Relaxed point defects in Bi28Mo2O47 (P1)

Each is one defect in a periodic cell, named by the atoms that it adds and removes. Nearby atoms may have rearranged, and its site needn't be the most stable one. Unless it was free, the lattice is the bulk crystal's, which may come from another functional.

Ti in place of one Bi atom (Bi27Mo2O47Ti, charge +2, atomic moments summing to 0.7 μB), loosely relaxed in r2SCAN:
77
Lattice="8.7545 0.0035 0.0219 -0.0072 8.8003 0.0361 -0.0052 0.0336 17.2681" pbc="T T T"
Bi 7.127 3.541 0.132
Bi 8.653 8.758 0.136
Ti 3.202 1.634 0.219
O 2.482 2.964 1.201
O 3.827 0.358 1.356
O 8.382 4.728 1.373
O 3.958 5.99 1.351
O 1.085 7.455 1.352
O 6.833 7.505 1.355
O 8.325 1.629 1.551
O 5.67 3.181 1.69
Bi 0.856 2.66 2.848
Bi 4.384 4.379 2.818
Bi 2.769 7.946 2.848
Bi 7.806 6.331 2.855
Bi 6.169 1.094 3.09
O 1.73 0.854 3.618
O 5.979 5.486 3.708
O 1.625 5.622 3.743
O 7.776 2.082 4.367
O 7.16 8.222 4.43
O 4.496 8.671 4.405
O 5.076 2.545 4.454
Mo 1.694 5.247 5.48
Bi 8.594 0.461 5.747
O 2.009 3.508 5.662
Bi 5.557 7.251 5.735
Bi 3.586 1.474 5.786
Bi 6.597 3.496 5.873
O 0.112 5.629 6.164
O 2.987 6.208 6.211
O 7.686 2.002 7.063
O 4.988 2.611 7.135
O 7.162 8.165 7.139
O 4.525 8.675 7.182
O 1.73 0.983 7.814
O 6.191 5.226 7.847
Bi 6.085 0.825 8.485
Bi 0.769 2.709 8.618
Bi 4.328 4.418 8.668
Bi 7.848 6.33 8.654
Bi 2.669 7.981 8.696
O 6.671 7.617 9.889
O 3.95 0.268 9.951
O 8.333 1.656 10.027
O 2.412 3.172 10.004
O 5.338 3.241 10.092
O 3.888 6.135 10.072
O 8.239 4.86 10.285
O 1.127 7.645 10.312
Bi 3.498 1.994 11.379
Bi 5.094 7.222 11.403
Bi 0.005 0.111 11.5
Bi 7.01 3.624 11.487
Bi 1.588 5.456 11.622
O 1.699 1.102 12.35
O 5.88 5.325 12.368
O 2.779 3.812 12.87
O 3.331 6.481 12.956
O 0.105 4.311 13.051
O 0.701 6.947 13.152
O 5.455 2.402 13.456
Bi 4.3 4.857 14.041
Bi 1.203 2.802 14.282
O 5.077 8.485 14.39
Bi 8.035 5.831 14.519
Bi 2.293 7.765 14.461
Mo 5.619 1.289 14.813
O 7.305 1.237 15.267
O 3.192 6.164 15.671
O 0.305 4.344 15.752
O 0.606 7.014 15.878
O 4.623 1.982 16.183
O 6.214 5.324 16.446
O 1.834 0.899 16.601
Bi 5.181 7.001 17.23
Bi 1.589 5.538 17.29

Hf in place of one Bi atom (Bi27HfMo2O47, charge -1), loosely relaxed in r2SCAN:
77
Lattice="8.7545 0.0035 0.0219 -0.0072 8.8003 0.0361 -0.0052 0.0336 17.2681" pbc="T T T"
Hf 3.271 2.042 0.147
Bi 8.745 8.791 0.076
O 4.95 3.146 0.9
O 8.349 5.003 1.106
O 3.836 0.482 1.349
O 2.193 3.111 1.348
O 1.086 7.475 1.304
O 3.965 6.317 1.538
O 6.801 7.724 1.62
O 8.349 1.35 1.783
Bi 4.36 4.431 2.579
Bi 2.799 8.001 2.7
Bi 7.933 6.287 2.763
Bi 0.716 2.694 2.937
Bi 6.281 0.753 2.976
O 6.254 5.049 3.353
O 1.891 1.133 3.757
O 1.941 5.394 3.766
O 4.897 2.658 4.435
O 4.516 8.625 4.396
O 7.63 2.006 4.481
O 7.187 8.189 4.469
Mo 1.865 5.261 5.534
Bi 3.52 1.457 5.606
Bi 6.487 3.447 5.719
Bi 8.564 0.475 5.877
Bi 5.573 7.255 5.876
O 1.814 3.538 5.953
O 0.412 6.073 6.095
O 3.303 6.024 6.244
O 7.626 2.049 7.135
O 4.978 2.59 7.139
O 7.149 8.188 7.217
O 4.527 8.673 7.158
O 1.589 0.918 7.885
O 6.069 5.469 7.877
Bi 5.984 1.019 8.481
Bi 0.732 2.739 8.724
Bi 4.339 4.457 8.699
Bi 2.635 8.021 8.735
Bi 7.845 6.365 8.759
O 3.89 0.349 9.945
O 5.45 3.22 9.991
O 8.289 1.704 10.144
O 2.374 3.177 10.136
O 6.782 7.573 10.116
O 8.244 4.661 10.164
O 3.966 6.052 10.212
O 1.035 7.632 10.202
Bi 3.476 1.96 11.495
Bi 7.075 3.593 11.531
Bi 5.151 7.121 11.58
Bi 8.714 8.823 11.581
Bi 1.753 5.327 11.756
O 1.741 0.961 12.332
O 6.188 5.419 12.385
O 2.774 3.75 12.998
O 0.13 4.216 12.996
O 3.326 6.439 13.016
O 0.691 6.952 13.1
O 4.713 1.264 13.942
O 7.783 1.567 14.273
Bi 1.238 2.764 14.364
Bi 2.304 7.794 14.41
Bi 7.943 5.864 14.462
Bi 4.328 4.708 14.567
Mo 6.187 0.949 14.829
O 6.475 7.931 15.13
O 0.252 4.245 15.703
O 3.482 6.41 15.703
O 3.075 3.407 15.828
O 0.665 6.955 15.816
O 6.051 5.121 16.137
O 1.769 1.022 16.568
Bi 6.804 3.273 16.935
Bi 5.197 7.314 17.115
Bi 1.434 5.39 17.274

Hf in place of one Bi atom (Bi27HfMo2O47, charge +1), loosely relaxed in r2SCAN:
77
Lattice="8.7545 0.0035 0.0219 -0.0072 8.8003 0.0361 -0.0052 0.0336 17.2681" pbc="T T T"
Bi 3.574 1.881 0.081
Bi 7.158 3.532 0.084
Bi 5.155 7.024 0.095
Bi 0.03 8.79 0.072
O 8.441 1.685 1.438
O 5.444 3.077 1.423
O 3.985 5.778 1.376
O 1.11 7.512 1.393
O 8.325 4.616 1.48
O 3.95 0.187 1.555
O 2.685 3.112 1.663
O 6.677 7.578 1.658
Hf 4.419 4.243 2.654
Bi 0.835 2.715 2.836
Bi 7.759 6.248 2.91
Bi 2.635 7.956 2.885
Bi 6.027 0.778 3.005
O 5.942 5.231 3.507
O 1.647 0.877 3.686
O 2.743 4.94 3.84
O 4.784 2.789 4.263
O 7.537 1.985 4.397
O 7.125 8.123 4.429
O 4.515 8.762 4.494
O 0.645 6.284 5.379
Mo 2.05 5.239 5.477
Bi 6.473 3.456 5.626
Bi 8.51 0.457 5.714
Bi 3.514 1.498 5.768
Bi 5.52 7.268 5.935
O 1.622 3.684 6.169
O 3.271 6.013 6.485
O 4.992 2.586 6.997
O 7.616 2.068 7.076
O 7.125 8.203 7.185
O 4.441 8.717 7.174
O 1.788 1.057 7.859
O 6.043 5.467 7.871
Bi 6.133 1.05 8.482
Bi 0.702 2.744 8.641
Bi 4.324 4.472 8.686
Bi 2.637 8.027 8.729
Bi 7.839 6.354 8.769
O 8.188 1.571 9.918
O 5.445 3.186 9.939
O 3.833 0.251 10.072
O 3.873 6.064 10.13
O 0.934 7.582 10.13
O 6.739 7.575 10.066
O 2.192 3.232 10.23
O 8.231 4.773 10.27
Bi 3.364 1.933 11.463
Bi 6.968 3.593 11.51
Bi 5.076 7.115 11.502
Bi 8.626 8.799 11.502
Bi 1.599 5.261 11.698
O 1.638 0.932 12.323
O 5.949 5.298 12.341
O 2.755 3.793 13.09
O 0.083 4.237 13.073
O 3.292 6.42 13.071
O 0.603 6.978 13.083
O 5.349 1.855 13.34
Bi 4.211 4.847 14.36
Bi 2.2 7.844 14.367
Mo 6.242 0.872 14.496
Bi 1.21 2.824 14.487
Bi 7.945 5.869 14.487
O 6.048 7.912 14.486
O 7.759 1.554 15.114
O 0.221 4.328 15.774
O 3.294 6.405 15.757
O 0.662 6.975 15.772
O 2.852 3.723 15.856
O 1.775 0.979 16.513
O 6.264 5.408 16.545
Bi 1.783 5.392 17.119

Hf in place of one Bi atom (Bi27HfMo2O47, atomic moments summing to 0.9 μB), loosely relaxed in r2SCAN:
77
Lattice="8.7545 0.0035 0.0219 -0.0072 8.8003 0.0361 -0.0052 0.0336 17.2681" pbc="T T T"
Hf 3.307 2.075 0.154
O 5.048 3.199 0.929
O 3.931 0.379 1.143
O 8.298 4.933 1.121
O 1.073 7.538 1.281
O 2.319 3.062 1.468
O 3.944 6.227 1.486
O 6.784 7.669 1.563
O 8.293 1.499 1.727
Bi 4.345 4.379 2.637
Bi 2.814 8.049 2.663
Bi 7.89 6.299 2.783
Bi 6.307 0.801 3.039
Bi 0.748 2.688 2.975
O 6.229 5.091 3.41
O 1.86 1.037 3.688
O 2.042 5.568 3.759
O 5.021 2.578 4.407
O 7.234 8.141 4.429
O 4.528 8.61 4.418
O 7.692 1.949 4.483
Mo 1.901 5.407 5.524
Bi 3.623 1.42 5.672
Bi 6.579 3.412 5.724
Bi 8.639 0.379 5.883
O 1.531 3.719 5.89
Bi 5.594 7.214 5.905
O 0.622 6.487 6.09
O 3.444 5.866 6.285
O 5.057 2.553 7.093
O 4.535 8.668 7.132
O 7.688 2.015 7.15
O 7.189 8.163 7.224
O 1.707 0.901 7.871
O 6.087 5.444 7.861
Bi 6.147 1.044 8.515
Bi 0.804 2.683 8.72
Bi 4.39 4.423 8.69
Bi 2.705 7.956 8.741
Bi 7.894 6.314 8.771
O 5.557 3.157 9.917
O 8.266 1.575 10.007
O 3.908 0.238 10.056
O 3.987 6.033 10.14
O 1.029 7.536 10.129
O 6.872 7.538 10.133
O 8.305 4.66 10.236
O 2.318 3.069 10.265
Bi 3.5 1.812 11.546
Bi 7.07 3.557 11.541
Bi 8.694 8.724 11.513
Bi 5.155 7.082 11.559
Bi 1.699 5.213 11.724
O 1.766 0.819 12.336
O 6.098 5.294 12.387
O 0.146 4.159 12.993
O 3.38 6.383 13.025
O 0.725 6.871 13.022
O 2.781 3.742 13.155
O 4.32 0.344 13.637
Bi 2.411 7.89 14.264
O 7.098 8.311 14.323
Bi 7.991 5.977 14.396
Bi 1.28 2.815 14.454
Bi 4.297 4.763 14.512
Mo 5.873 0.795 14.582
O 6.051 2.52 15.09
O 0.301 4.331 15.696
O 3.338 6.378 15.742
O 3.051 3.385 15.806
O 0.523 7.01 15.899
O 6.131 5.414 16.32
O 1.743 1.121 16.62
Bi 7.005 3.652 17.132
Bi 1.498 5.568 17.211
Bi 5.144 7.261 17.217
Bi 8.712 0.091 17.269
